Relaxed structures from a DFT study of interstitial O near the interface of SiO2 on Si3N4

They can include metastable forms and reference structures, such as a clean host or a free molecule. Learned potentials proposed many of the starting structures, and made any amorphous part.

A periodic cell (H11N81O76Si97, charge -1, net moment 1 μB), relaxed in r2SCAN:
265
Lattice="11.3 0 0 0 11.3 0 0.0291 0.0511 25.4063" pbc="T T T"
O 6.306 10.148 0.149
N 1.8 6.493 0.325
Si 6.886 8.631 0.255
Si 3.236 9.739 0.321
O 8.999 5.916 0.401
N 10.729 7.893 0.42
O 10.521 10.618 0.355
Si 9.639 2.263 0.684
O 4.986 5.935 0.816
N 4.191 8.37 0.845
O 11.089 2.957 0.945
N 1.685 9.289 0.873
Si 1.163 2.029 1.059
Si 6.128 4.821 1.087
N 3.791 11.16 1.102
N 8.306 3.109 1.283
Si 3.487 3.847 1.314
Si 5.522 10.923 1.292
Si 10.025 6.648 1.407
N 6.276 1.053 1.621
O 2.566 2.557 1.678
N 5.094 3.527 1.726
N 9.272 0.888 1.849
N 6.641 7.982 1.847
Si 1.538 6.153 1.944
Si 10.631 11.146 1.906
N 11.217 5.529 1.993
Si 7.783 1.612 2.078
N 0.689 0.902 2.23
N 2.724 4.981 2.325
N 7.114 5.299 2.439
Si 5.044 8.429 2.387
Si 1.314 9.207 2.566
Si 5.525 2.174 2.723
Si 8.045 3.91 2.789
N 5.221 10.069 2.817
N 9.165 7.126 2.908
H 10.282 9.065 2.949
N 10.995 9.784 2.871
Si 3.77 11.03 2.889
Si 7.41 6.94 2.957
N 1.488 7.557 3.065
N 7.082 2.568 3.411
Si 10.991 4.631 3.439
H 3.639 6.892 3.47
N 2.393 10.195 3.509
N 4.316 1.278 3.635
N 0.888 3.443 3.741
N 9.501 3.861 3.719
N 4.412 7.497 3.698
Si 0.716 1.714 3.833
Si 2.395 4.257 3.836
H 9.724 1.857 4.067
N 10.471 1.302 4.453
Si 9.671 6.726 4.539
N 11.176 6.004 4.638
N 6.839 7.384 4.59
N 2.433 5.681 4.723
Si 1.355 6.93 4.707
N 1.964 1.154 4.909
N 3.447 3.534 4.979
Si 3.531 1.871 5.1
N 8.456 5.555 5.125
Si 1.897 10.725 5.088
H 7.412 2.466 5.19
Si 5.254 7.213 5.16
Si 9.04 4.012 5.436
N 0.33 10.417 5.657
Si 10.281 0.315 5.773
N 8.067 2.707 5.947
Si 3.321 4.991 5.949
Si 7.798 6.844 5.929
N 9.277 7.78 5.854
N 4.881 5.667 6.019
N 1.857 7.708 6.197
N 3.077 10.146 6.228
H 10.895 4.948 6.333
N 8.917 10.686 6.266
H 5.558 10.681 6.39
N 10.207 4.259 6.617
N 5.071 8.28 6.553
N 4.184 1.539 6.677
Si 3.358 8.526 6.785
Si 9.297 9.089 6.89
Si 4.29 11.133 6.952
N 10.737 0.852 7.307
N 2.283 5.164 7.354
Si 5.804 5.269 7.431
N 7.013 6.554 7.404
Si 0.365 10.644 7.361
Si 7.473 2.484 7.536
N 6.071 3.541 7.642
Si 1.829 6.789 7.717
N 7.699 9.163 7.745
Si 7.983 10.899 7.747
N 6.798 0.87 7.906
Si 6.331 8.137 7.853
N 10.766 9.293 7.93
N 1.637 0.208 8.136
Si 4.678 2.552 8.081
Si 10.26 3.779 8.216
N 0.594 3.147 8.259
N 3.167 7.68 8.307
Si 0.533 1.487 8.409
N 8.93 2.708 8.492
Si 1.959 4.059 8.614
N 4.223 10.843 8.679
N 4.907 5.535 8.843
N 3.266 3.085 8.87
N 0.58 6.948 8.908
Si 5.663 0.376 9.225
N 8.877 11.172 9.189
Si 0.255 8.606 9.267
Si 4.291 7.006 9.43
Si 2.602 10.961 9.422
N 10.217 4.852 9.548
N 5.606 8.145 9.455
Si 9.402 1.471 9.594
H 5.268 4.975 9.607
N 5.097 1.862 9.703
N 1.708 9.539 9.846
N 11.087 1.273 9.972
N 1.696 4.824 10.142
H 9.353 4.861 10.069
Si 0.238 5.735 10.169
N 6.462 10.653 10.283
Si 3.557 2.286 10.407
N 2.413 0.979 10.657
Si 8.044 11.186 10.677
N 10.901 8.702 10.839
Si 5.846 9.148 10.828
H 8.806 7.054 10.877
N 8.431 1.591 10.984
N 3.839 6.483 11.014
Si 2.903 5.008 11.344
Si 0.64 0.86 11.38
Si 1.164 9.213 11.442
N 3.624 3.45 11.706
Si 9.947 7.546 11.664
N 11.137 6.256 11.788
O 7.029 8.75 11.893
N 4.442 9.18 11.89
N 8.687 10.766 12.232
Si 3.736 7.638 12.288
N 0.94 10.67 12.267
N 2.008 8.002 12.365
Si 9.067 1.175 12.501
N 10.772 1.592 12.606
O 2.187 5.404 12.759
O 5.553 4.703 12.855
Si 1.111 6.611 12.905
Si 7.423 9.927 12.991
N 6.073 11.054 13.021
Si 4.497 3.504 13.247
N 9.529 8.184 13.174
Si 4.594 10.237 13.311
H 10.106 8.982 13.418
O 3.25 11.129 13.518
O 5.393 2.221 13.601
O 8.027 1.633 13.687
O 7.401 6.699 13.69
N 4.623 7.036 13.701
Si 5.964 5.931 13.822
Si 1.689 10.731 13.801
Si 6.495 1.122 13.967
Si 0.114 1.878 14.148
O 1.217 3.047 14.17
Si 8.354 7.86 14.367
O 0.781 6.88 14.476
O 0.89 0.536 14.628
O 3.594 3.729 14.614
N 7.539 9.373 14.62
O 1.528 9.396 14.656
N 4.826 9.518 14.883
O 10.283 2.208 15.229
O 6.166 5.138 15.227
Si 4.497 7.881 15.209
Si 2.241 3.272 15.427
Si 1.51 7.987 15.442
O 6.395 0.477 15.467
Si 6.275 10.133 15.637
O 9.139 7.499 15.682
O 3.031 7.559 15.775
O 2.414 1.85 16.248
O 5.623 7.354 16.274
O 1.525 4.361 16.435
Si 6.314 5.909 16.642
Si 10.276 2 16.834
O 10.51 5.785 16.908
O 0.831 8.194 16.868
Si 9.25 6.785 17.122
O 8.773 1.578 17.162
O 7.809 5.998 17.22
O 6.143 9.913 17.244
O 0.094 0.933 17.277
Si 1.701 0.846 17.382
Si 0.242 4.676 17.442
O 1.972 10.527 17.465
O 10.644 3.35 17.604
O 5.446 5.058 17.667
Si 1.227 9.192 18.111
O 9.367 7.877 18.253
O 4.698 2.739 18.379
Si 7.994 1.784 18.553
O 7.275 3.236 18.599
Si 5.893 10.723 18.644
O 6.88 0.667 18.662
O 2.294 1.509 18.739
Si 5.795 3.889 18.716
O 4.432 0.109 18.834
O 11.143 9.562 18.797
O 0.725 5.1 18.903
O 2.19 8.345 19.143
Si 3.854 1.593 19.158
O 9.067 1.509 19.718
Si 10.099 8.595 19.688
O 6.171 9.799 19.941
O 5.722 4.641 20.137
O 10.229 6.995 20.099
O 8.75 9.474 20.058
O 3.904 6.638 20.279
Si 0.753 5.031 20.518
Si 2.54 7.516 20.503
O 3.928 2.108 20.687
O 1.836 3.825 20.757
Si 7.472 9.825 20.932
O 1.422 6.438 21.008
Si 4.867 5.619 21.1
O 10.952 8.97 21.148
Si 8.984 1.041 21.269
O 10.691 4.549 21.317
O 7.701 0.053 21.521
Si 3.135 3.252 21.512
O 10.301 0.238 21.717
O 2.852 8.589 21.697
O 8.925 2.485 22.024
O 4.018 4.539 21.973
O 5.856 6.48 22.025
O 7.219 8.762 22.134
Si 10.942 10.139 22.214
Si 10.048 3.577 22.467
O 1.193 10.496 22.615
O 2.67 2.466 22.826
Si 6.829 7.404 22.913
O 11.264 2.676 23.03
Si 2.21 9.302 22.986
O 8.132 6.52 23.323
O 10.13 9.58 23.52
Si 1.4 2.931 23.673
O 9.357 4.341 23.734
O 1.445 4.617 23.754
O 1.299 8.2 23.779
O 3.688 6.559 24.005
O 3.307 9.813 24.089
N 6.123 7.77 24.436
Si 8.35 5.379 24.455
Si 2.542 5.514 24.559
H 9.543 1.808 24.728
O 1.511 1.881 24.912
O 6.925 4.787 25.029
Si 9.97 9.313 25.086
O 3.366 4.253 25.175
Si 4.701 7.177 25.15
Si 1.083 8.019 25.359
O 8.459 8.91 25.388

A periodic cell (H11N81O76Si97, charge -1, net moment 1 μB), relaxed in r2SCAN:
265
Lattice="11.3 0 0 0 11.3 0 0.0291 0.0511 25.4063" pbc="T T T"
O 6.294 10.124 0.125
Si 6.862 8.601 0.219
N 1.776 6.434 0.322
Si 3.207 9.701 0.283
O 10.496 10.571 0.336
O 8.969 5.895 0.369
N 10.708 7.85 0.431
Si 9.626 2.226 0.686
O 4.982 5.916 0.793
N 4.181 8.341 0.798
O 11.084 2.913 0.93
N 1.669 9.242 0.864
Si 1.151 1.979 1.064
Si 6.105 4.789 1.091
N 3.767 11.122 1.072
N 8.303 3.079 1.294
Si 3.468 3.807 1.327
Si 5.502 10.896 1.267
Si 9.995 6.603 1.4
N 6.259 1.024 1.614
O 2.547 2.517 1.685
N 5.076 3.5 1.74
N 9.254 0.847 1.841
N 6.623 7.948 1.814
Si 1.515 6.11 1.946
Si 10.611 11.105 1.895
N 11.189 5.49 1.993
Si 7.769 1.578 2.077
N 0.668 0.86 2.233
N 2.705 4.946 2.331
N 7.098 5.269 2.437
Si 5.024 8.395 2.354
Si 1.301 9.172 2.561
Si 5.512 2.14 2.726
Si 8.029 3.879 2.799
N 5.199 10.035 2.787
Si 7.388 6.917 2.944
N 9.143 7.099 2.895
H 10.269 9.021 2.927
N 10.978 9.745 2.861
Si 3.75 10.998 2.871
N 1.474 7.523 3.06
N 7.069 2.531 3.413
Si 10.971 4.608 3.45
H 3.623 6.865 3.46
N 2.377 10.165 3.504
N 4.3 1.245 3.631
N 0.869 3.418 3.746
N 9.482 3.841 3.736
N 4.4 7.47 3.676
Si 0.699 1.687 3.833
Si 2.376 4.233 3.848
H 9.713 1.861 4.09
N 10.454 1.28 4.449
Si 9.655 6.719 4.532
N 11.157 5.992 4.635
N 6.823 7.378 4.575
N 2.413 5.659 4.729
Si 1.341 6.912 4.713
N 1.953 1.133 4.901
N 3.432 3.515 4.988
Si 3.52 1.851 5.101
N 8.438 5.554 5.119
Si 5.239 7.203 5.15
Si 1.888 10.705 5.088
H 7.412 2.456 5.201
Si 9.027 4.018 5.455
N 0.322 10.404 5.667
Si 10.276 0.305 5.779
N 9.266 7.781 5.845
Si 7.784 6.847 5.92
N 8.063 2.706 5.957
Si 3.307 4.981 5.958
N 4.867 5.66 6.016
N 1.85 7.699 6.199
N 3.072 10.14 6.229
N 8.914 10.681 6.271
H 10.861 4.988 6.356
H 5.551 10.673 6.41
N 5.063 8.272 6.546
N 10.182 4.293 6.645
N 4.175 1.532 6.68
Si 3.353 8.52 6.787
Si 9.295 9.084 6.895
Si 4.281 11.129 6.965
N 10.738 0.856 7.305
N 2.276 5.171 7.368
Si 5.792 5.272 7.432
N 7.003 6.555 7.397
Si 0.363 10.643 7.373
Si 7.469 2.489 7.548
N 6.064 3.545 7.645
Si 1.822 6.796 7.735
N 7.696 9.161 7.746
Si 7.98 10.898 7.751
N 6.797 0.873 7.911
Si 6.327 8.138 7.854
N 10.763 9.292 7.948
N 1.638 0.215 8.138
Si 4.673 2.553 8.084
Si 10.256 3.799 8.241
N 0.59 3.161 8.268
N 3.163 7.692 8.316
Si 0.534 1.498 8.406
N 8.93 2.72 8.498
Si 1.958 4.07 8.633
N 4.218 10.849 8.692
N 4.901 5.549 8.847
N 3.269 3.098 8.878
N 0.58 6.96 8.938
Si 5.663 0.379 9.233
N 8.882 11.173 9.185
Si 0.245 8.618 9.304
Si 4.294 7.024 9.442
Si 2.598 10.979 9.436
N 5.613 8.156 9.46
Si 9.407 1.472 9.586
N 10.22 4.865 9.585
H 5.263 4.987 9.609
N 5.101 1.868 9.707
N 1.699 9.56 9.866
N 11.089 1.275 9.964
H 9.372 4.833 10.131
N 1.705 4.839 10.163
Si 0.243 5.751 10.208
N 6.472 10.656 10.285
Si 3.573 2.313 10.422
N 2.416 1.012 10.662
Si 8.053 11.195 10.676
Si 5.862 9.154 10.843
N 10.905 8.707 10.887
N 8.432 1.599 10.971
N 3.863 6.508 11.032
H 8.796 7.074 11.032
Si 0.643 0.883 11.38
Si 2.921 5.041 11.355
Si 1.177 9.236 11.472
N 3.676 3.501 11.708
N 11.161 6.27 11.836
Si 9.972 7.564 11.765
O 7.044 8.764 11.92
N 4.461 9.201 11.902
N 8.703 10.783 12.23
Si 3.769 7.657 12.319
N 0.947 10.706 12.275
N 2.038 8.023 12.38
Si 9.074 1.202 12.49
N 10.777 1.635 12.584
O 2.221 5.436 12.777
O 5.63 4.76 12.937
Si 1.145 6.64 12.946
Si 7.429 9.967 12.996
N 6.079 11.097 13.014
Si 4.527 3.579 13.264
N 9.622 8.196 13.31
Si 4.602 10.276 13.314
H 10.22 8.988 13.527
O 3.26 11.168 13.514
O 5.381 2.269 13.613
O 8.019 1.677 13.655
N 4.687 7.08 13.736
Si 1.697 10.789 13.813
Si 6.034 5.988 13.921
O 7.484 6.779 13.893
Si 6.492 1.173 13.955
Si 0.099 1.946 14.131
O 1.152 3.164 14.192
O 0.821 6.919 14.513
Si 8.43 7.983 14.518
O 0.912 0.628 14.61
O 3.581 3.833 14.595
O 1.512 9.433 14.619
N 7.569 9.473 14.633
N 4.853 9.573 14.888
O 10.201 2.215 15.157
Si 4.527 7.942 15.239
O 6.227 5.19 15.333
Si 2.228 3.376 15.413
O 6.391 0.553 15.463
Si 1.528 8.062 15.474
Si 6.292 10.211 15.627
O 3.055 7.618 15.766
O 9.155 7.851 15.947
O 2.446 1.964 16.191
O 5.659 7.428 16.313
O 1.513 4.419 16.482
Si 6.387 6.015 16.721
Si 10.191 2.115 16.77
O 10.606 5.953 16.856
O 0.874 8.306 16.895
O 8.738 1.585 17.172
Si 9.365 6.902 17.239
O 6.213 9.96 17.226
O 1.844 10.685 17.183
Si 1.682 0.965 17.292
O 0.086 1.202 17.284
O 7.892 6.175 17.309
O 10.414 3.55 17.429
Si 0.199 4.741 17.43
O 5.553 5.181 17.785
Si 1.443 9.266 18.15
O 4.683 2.837 18.362
Si 7.987 1.791 18.577
O 7.283 3.251 18.631
O 9.714 7.625 18.644
Si 5.865 10.748 18.608
O 4.445 0.197 18.692
O 6.887 0.669 18.734
O 2.294 1.579 18.675
O 3.001 9.331 18.685
Si 5.814 3.926 18.755
O 11.275 9.807 18.784
O 0.557 5.003 18.975
Si 3.847 1.643 19.084
O 1.539 7.851 19.299
Si 10.137 8.937 19.526
O 9.057 1.525 19.756
O 8.68 9.642 19.781
O 6.097 9.788 19.897
O 5.715 4.585 20.218
O 3.725 6.431 20.254
Si 2.332 7.261 20.549
Si 0.69 4.803 20.573
O 3.943 2.045 20.653
O 1.774 3.61 20.751
Si 7.434 9.793 20.818
Si 4.77 5.541 21.115
O 10.656 8.756 21.076
O 1.294 6.162 21.213
Si 8.952 0.949 21.266
O 10.576 4.382 21.309
Si 3.114 3.127 21.513
O 7.669 11.263 21.518
O 10.257 0.073 21.633
O 2.783 8.351 21.699
O 3.948 4.439 21.995
O 5.728 6.485 22.002
O 7.3 8.627 21.955
O 8.887 2.322 22.133
Si 10.863 9.968 22.145
O 1.134 10.282 22.418
Si 9.995 3.444 22.518
O 2.653 2.341 22.831
Si 6.794 7.351 22.841
Si 2.171 9.157 22.937
O 11.248 2.581 23.055
O 8.061 6.414 23.264
O 10.126 9.465 23.5
Si 1.395 2.835 23.684
O 9.32 4.262 23.756
O 1.434 4.515 23.775
O 1.239 8.122 23.784
O 3.657 6.502 23.994
O 3.228 9.756 24.04
Si 8.308 5.32 24.443
N 6.105 7.759 24.371
Si 2.521 5.448 24.559
H 9.516 1.765 24.736
O 1.507 1.789 24.925
O 6.895 4.729 25.033
Si 4.69 7.141 25.109
Si 9.955 9.256 25.08
O 3.367 4.208 25.185
O 8.436 8.869 25.347
Si 1.061 7.961 25.369

A periodic cell (H11N81O76Si97), relaxed in r2SCAN:
265
Lattice="11.3 0 0 0 11.3 0 0.0291 0.0511 25.4063" pbc="T T T"
O 6.309 10.139 0.131
Si 6.872 8.615 0.228
N 1.796 6.459 0.321
Si 3.22 9.741 0.3
O 10.497 10.584 0.344
O 8.988 5.898 0.373
N 10.735 7.853 0.412
Si 9.638 2.235 0.698
O 4.98 5.93 0.798
N 4.191 8.367 0.792
O 11.098 2.924 0.924
N 1.679 9.265 0.858
Si 1.164 1.989 1.067
Si 6.105 4.805 1.101
N 3.784 11.15 1.09
N 8.315 3.093 1.293
Si 3.474 3.819 1.323
Si 5.518 10.911 1.278
Si 10.016 6.612 1.4
N 6.271 1.04 1.619
O 2.56 2.527 1.686
N 5.081 3.513 1.738
N 6.63 7.958 1.815
N 9.264 0.862 1.853
Si 1.528 6.127 1.945
Si 10.618 11.119 1.905
N 11.207 5.499 1.988
Si 7.778 1.596 2.084
N 0.679 0.87 2.233
N 2.714 4.959 2.327
N 7.107 5.284 2.437
Si 5.033 8.409 2.358
Si 1.312 9.185 2.561
Si 5.52 2.155 2.73
Si 8.04 3.895 2.799
N 5.214 10.046 2.793
Si 7.401 6.929 2.946
N 9.158 7.112 2.889
H 10.28 9.032 2.943
N 10.989 9.754 2.861
Si 3.767 11.013 2.885
N 1.485 7.536 3.057
N 7.077 2.552 3.414
Si 10.984 4.615 3.447
H 3.635 6.87 3.458
N 2.39 10.175 3.504
N 4.314 1.257 3.639
N 0.881 3.426 3.743
N 9.495 3.849 3.732
N 4.409 7.479 3.675
Si 0.711 1.696 3.837
Si 2.387 4.242 3.845
H 9.724 1.867 4.089
N 10.465 1.286 4.45
Si 9.665 6.724 4.529
N 11.169 5.999 4.631
N 6.833 7.387 4.575
N 2.425 5.669 4.726
Si 1.351 6.92 4.71
N 1.963 1.139 4.905
N 3.44 3.522 4.987
Si 3.528 1.859 5.106
N 8.446 5.559 5.109
Si 5.248 7.209 5.148
Si 1.897 10.711 5.089
H 7.418 2.465 5.198
Si 9.036 4.023 5.451
N 0.33 10.406 5.665
Si 10.284 0.307 5.775
N 9.276 7.782 5.844
Si 7.793 6.849 5.918
N 8.07 2.712 5.954
Si 3.316 4.988 5.955
N 4.876 5.665 6.014
N 1.856 7.703 6.2
N 3.08 10.143 6.229
N 8.921 10.682 6.267
H 10.866 4.998 6.358
H 5.561 10.676 6.408
N 5.07 8.274 6.547
N 10.186 4.303 6.644
N 4.182 1.534 6.684
Si 3.359 8.523 6.787
Si 9.301 9.085 6.891
Si 4.29 11.13 6.962
N 10.744 0.854 7.305
N 2.284 5.174 7.367
Si 5.8 5.273 7.429
N 7.013 6.555 7.396
Si 0.369 10.642 7.37
Si 7.475 2.491 7.544
N 6.069 3.545 7.646
Si 1.828 6.798 7.733
N 7.702 9.162 7.744
Si 7.986 10.898 7.744
Si 6.335 8.137 7.849
N 6.804 0.873 7.913
N 10.768 9.292 7.947
N 1.644 0.211 8.14
Si 4.68 2.554 8.084
Si 10.26 3.8 8.237
N 0.594 3.161 8.265
N 3.167 7.694 8.317
Si 0.542 1.497 8.4
N 8.937 2.719 8.494
Si 1.962 4.069 8.626
N 4.227 10.844 8.692
N 4.907 5.547 8.846
N 3.271 3.094 8.878
N 0.585 6.958 8.939
Si 5.671 0.377 9.233
N 8.89 11.169 9.18
Si 0.246 8.614 9.299
Si 4.299 7.022 9.435
Si 2.606 10.971 9.432
N 5.622 8.15 9.46
Si 9.416 1.469 9.576
N 10.222 4.861 9.585
H 5.276 4.988 9.607
N 5.104 1.865 9.709
N 1.703 9.553 9.869
N 11.097 1.274 9.961
H 9.366 4.841 10.12
N 1.705 4.835 10.16
Si 0.244 5.747 10.203
N 6.479 10.654 10.289
Si 3.573 2.305 10.415
N 2.422 0.999 10.668
Si 8.063 11.191 10.668
Si 5.873 9.147 10.835
N 10.905 8.701 10.887
N 8.441 1.595 10.964
N 3.859 6.506 11.029
H 8.795 7.065 11.04
Si 2.919 5.036 11.345
Si 0.654 0.874 11.368
Si 1.175 9.227 11.467
N 3.667 3.493 11.704
N 11.165 6.266 11.839
Si 9.974 7.558 11.765
O 7.048 8.76 11.927
N 4.471 9.19 11.901
N 8.711 10.78 12.23
Si 3.768 7.654 12.311
N 0.946 10.692 12.279
N 2.038 8.029 12.404
Si 9.076 1.199 12.481
N 10.787 1.615 12.582
O 2.224 5.429 12.775
O 5.621 4.755 12.924
Si 1.148 6.632 12.94
Si 7.437 9.969 12.991
N 6.085 11.094 13.018
Si 4.519 3.571 13.247
N 9.63 8.187 13.319
Si 4.617 10.263 13.303
H 10.195 9.01 13.506
O 3.272 11.146 13.512
O 8.014 1.687 13.638
O 5.37 2.266 13.619
N 4.676 7.071 13.742
Si 1.713 10.77 13.797
Si 6.493 1.178 13.945
Si 6.029 5.98 13.905
O 7.476 6.777 13.898
Si 0.093 1.899 14.13
O 1.084 3.166 14.248
O 0.842 6.902 14.525
Si 8.425 7.981 14.515
O 0.969 0.623 14.615
O 3.558 3.819 14.579
N 7.577 9.478 14.637
O 1.513 9.448 14.675
N 4.861 9.569 14.89
O 10.169 2.036 15.155
Si 4.542 7.937 15.234
O 6.215 5.176 15.315
Si 2.216 3.384 15.406
O 6.398 0.562 15.461
Si 1.549 8.043 15.462
Si 6.298 10.222 15.621
O 3.071 7.638 15.81
O 9.128 7.837 15.962
O 2.45 1.975 16.21
O 5.657 7.417 16.324
O 1.526 4.428 16.491
Si 6.367 5.989 16.704
Si 10.182 2.007 16.761
O 10.579 5.924 16.831
O 0.892 8.292 16.913
O 8.748 1.491 17.234
Si 9.33 6.86 17.229
O 6.19 9.987 17.23
Si 1.707 1.01 17.317
O 0.102 1.115 17.302
O 10.416 3.48 17.32
O 7.867 6.13 17.312
O 1.966 10.699 17.31
Si 0.163 4.695 17.376
O 5.519 5.144 17.752
Si 1.339 9.385 18.043
O 4.721 2.783 18.362
Si 7.974 1.781 18.613
O 7.3 3.256 18.614
O 9.699 7.566 18.646
Si 5.849 10.754 18.622
O 2.3 1.606 18.7
Si 5.822 3.913 18.738
O 4.389 0.141 18.763
O 6.83 0.699 18.784
O 11.242 9.715 18.811
O 0.451 4.918 18.941
O 2.508 8.786 19.033
Si 3.859 1.636 19.117
Si 10.055 8.872 19.549
O 8.617 9.61 19.731
O 9.017 1.531 19.815
O 6.057 9.758 19.891
O 5.706 4.608 20.186
O 3.904 6.663 20.168
O 1.243 7.087 20.2
Si 2.736 7.783 20.298
Si 0.527 4.674 20.522
O 3.928 2.096 20.665
O 1.681 3.568 20.734
Si 7.399 9.755 20.813
Si 4.794 5.614 21.061
O 10.566 8.739 21.089
O 0.999 6.102 21.249
Si 8.914 0.909 21.308
O 10.436 4.231 21.254
Si 3.062 3.185 21.485
O 7.636 11.213 21.519
O 10.235 11.341 21.622
O 3.01 8.568 21.695
O 3.824 4.575 21.846
O 7.3 8.589 21.936
O 5.755 6.455 22.027
O 8.837 2.23 22.238
Si 10.848 9.946 22.15
O 1.132 10.261 22.341
Si 9.942 3.373 22.561
O 2.669 2.428 22.834
Si 6.812 7.335 22.867
Si 2.23 9.238 22.944
O 11.255 2.589 23.065
O 8.085 6.411 23.277
O 10.16 9.458 23.52
Si 1.397 2.877 23.701
O 9.304 4.242 23.77
O 1.426 4.559 23.765
O 1.335 8.148 23.759
O 3.675 6.514 23.988
O 3.237 9.869 24.057
N 6.115 7.77 24.376
Si 8.314 5.318 24.465
Si 2.529 5.473 24.56
H 9.529 1.762 24.752
O 1.529 1.816 24.923
O 6.892 4.746 25.04
Si 4.696 7.156 25.116
Si 9.967 9.262 25.102
O 3.359 4.218 25.178
O 8.447 8.868 25.346
Si 1.091 7.985 25.35
